Relaxed structures: bilayer V2Te3

The layers stand free in vacuum.

One layer alone (6 Te and 4 V atoms), relaxed in r2SCAN+rVV10:
10
Lattice="3.4286 0 0 -1.7143 10.2823 0 0 0 25.92" pbc="T T F"
Te 1.714 7.615 14.329
Te 1.714 0.706 14.885
Te 0 4.09 15.057
V 0 6.547 16.11
V 1.714 9.376 16.393
V 0 1.871 16.74
V 1.714 4.701 17.026
Te 1.714 7.157 18.079
Te 1.714 0.26 18.248
Te 0 3.631 18.805
